Relaxed crystal structures

Pb2YSbO6 (C2/c), relaxed in PBE:
{"group": "C2/c", "cell": {"a": 10.329, "b": 5.932, "c": 10.274, "beta": 108.76}, "sites": [["Pb", "8f", 0.1332, 0.2131, 0.6276], ["Y", "4e", 0, 0.2526, 0.25], ["Sb", "4c", 0.25, 0.25, 0], ["O", "8f", 0.0995, 0.2068, 0.0847], ["O", "8f", 0.1499, 0.033, 0.8502], ["O", "8f", 0.1553, 0.4877, 0.3814]]}

TaSbO4 (C2/c), relaxed in PBE:
{"group": "C2/c", "cell": {"a": 12.245, "b": 5.011, "c": 5.611, "beta": 99.92}, "sites": [["Ta", "4c", 0.25, 0.25, 0], ["Sb", "4e", 0, 0.3059, 0.25], ["O", "8f", 0.2009, -0.0198, 0.744], ["O", "8f", 0.0944, 0.4114, 0.9543]]}

LaTiSbO6 (P312), relaxed in PBE:
{"group": "P312", "cell": {"a": 5.272, "c": 5.215}, "sites": [["La", "1a", 0, 0, 0], ["Ti", "1d", "1/3", "2/3", 0.5], ["Sb", "1f", "2/3", "1/3", 0.5], ["O", "6l", 0.371, -0.0036, 0.288]]}

LaHfSbO6 (P312), relaxed in PBE:
{"group": "P312", "cell": {"a": 5.439, "c": 5.19}, "sites": [["La", "1a", 0, 0, 0], ["Hf", "1d", "1/3", "2/3", 0.5], ["Sb", "1f", "2/3", "1/3", 0.5], ["O", "6l", 0.3723, 0.0115, 0.2841]]}

LaHfSbO6 (P-31c), relaxed in PBE:
{"group": "P-31c", "cell": {"a": 5.44, "c": 10.372}, "sites": [["La", "2b", 0, 0, 0], ["Hf", "2c", "1/3", "2/3", 0.25], ["Sb", "2d", "2/3", "1/3", 0.25], ["O", "12i", 0.3726, 0.0118, 0.142]]}

SbB3O6 (C2), relaxed in PBE:
{"group": "C2", "cell": {"a": 7.019, "b": 5.361, "c": 6.558, "beta": 105.32}, "sites": [["Sb", "2b", 0, 0.73, 0.5], ["B", "2a", 0, -0.0411, 0], ["B", "4c", 0.7533, 0.1254, 0.1975], ["O", "4c", 0.8477, 0.1164, 0.0439], ["O", "4c", 0.5943, 0.2916, 0.1855], ["O", "4c", 0.7972, -0.007, 0.3843]]}

YSb(BO3)2 (R-3), relaxed in PBE:
{"group": "R-3", "cell": {"a": 5.042, "c": 16.881}, "sites": [["Y", "3a", 0, 0, 0], ["Sb", "3b", 0, 0, 0.5], ["B", "6c", 0, 0, 0.2499], ["O", "18f", 0.0082, 0.2793, 0.7494]]}

YSb(BO3)2 (P-1), no spin, relaxed in PBE:
{"group": "P-1", "cell": {"a": 5.148, "b": 6.697, "c": 7.723, "alpha": 109.29, "beta": 91.62, "gamma": 93.99}, "sites": [["Y", "2i", 0.1829, 0.2356, 0.2022], ["Sb", "2i", 0.2799, 0.2524, 0.711], ["B", "2i", 0.2788, 0.7163, -0.0116], ["B", "2i", 0.295, 0.7291, 0.5163], ["O", "2i", -0.0353, 0.2597, 0.4532], ["O", "2i", 0.1181, 0.8702, 0.0695], ["O", "2i", 0.1554, 0.5475, 0.8424], ["O", "2i", 0.3719, 0.603, 0.3394], ["O", "2i", 0.4904, 0.8397, 0.6419], ["O", "2i", 0.4549, 0.2723, 0.9747]]}

LaSb(BO3)2 (P-1), relaxed in PBE:
{"group": "P-1", "cell": {"a": 5.311, "b": 6.821, "c": 8.075, "alpha": 109.88, "beta": 91.64, "gamma": 92.83}, "sites": [["La", "2i", 0.1799, 0.2407, 0.2158], ["Sb", "2i", 0.2927, 0.246, 0.7249], ["B", "2i", 0.2782, 0.712, -0.01], ["B", "2i", 0.3014, 0.7451, 0.5093], ["O", "2i", -0.0506, 0.2586, 0.4619], ["O", "2i", 0.1163, 0.8617, 0.0662], ["O", "2i", 0.1753, 0.5441, 0.8457], ["O", "2i", 0.3816, 0.6237, 0.3383], ["O", "2i", 0.486, 0.8577, 0.6322], ["O", "2i", 0.4629, 0.2711, 0.9692]]}

YHfSbO6 (P-31c), relaxed in PBE:
{"group": "P-31c", "cell": {"a": 5.382, "c": 9.74}, "sites": [["Y", "2b", 0, 0, 0], ["Hf", "2c", "1/3", "2/3", 0.25], ["Sb", "2d", "2/3", "1/3", 0.25], ["O", "12i", 0.3608, 0.0121, 0.1367]]}

La2SbO3(BO3) (Pm), relaxed in PBE:
{"group": "Pm", "cell": {"a": 4.263, "b": 5.416, "c": 6.601, "beta": 106.39}, "sites": [["La", "1b", 0.645, 0.5, 0.303], ["La", "1a", 0.2974, 0, 0.6705], ["Sb", "1a", 0.0442, 0, 0.123], ["B", "1b", 0.7332, 0.5, 0.7627], ["O", "1a", 0.576, 0, 0.1517], ["O", "2c", 0.1603, 0.2543, 0.3512], ["O", "1b", 0.5916, 0.5, 0.9242], ["O", "2c", 0.7885, 0.2787, 0.6667]]}
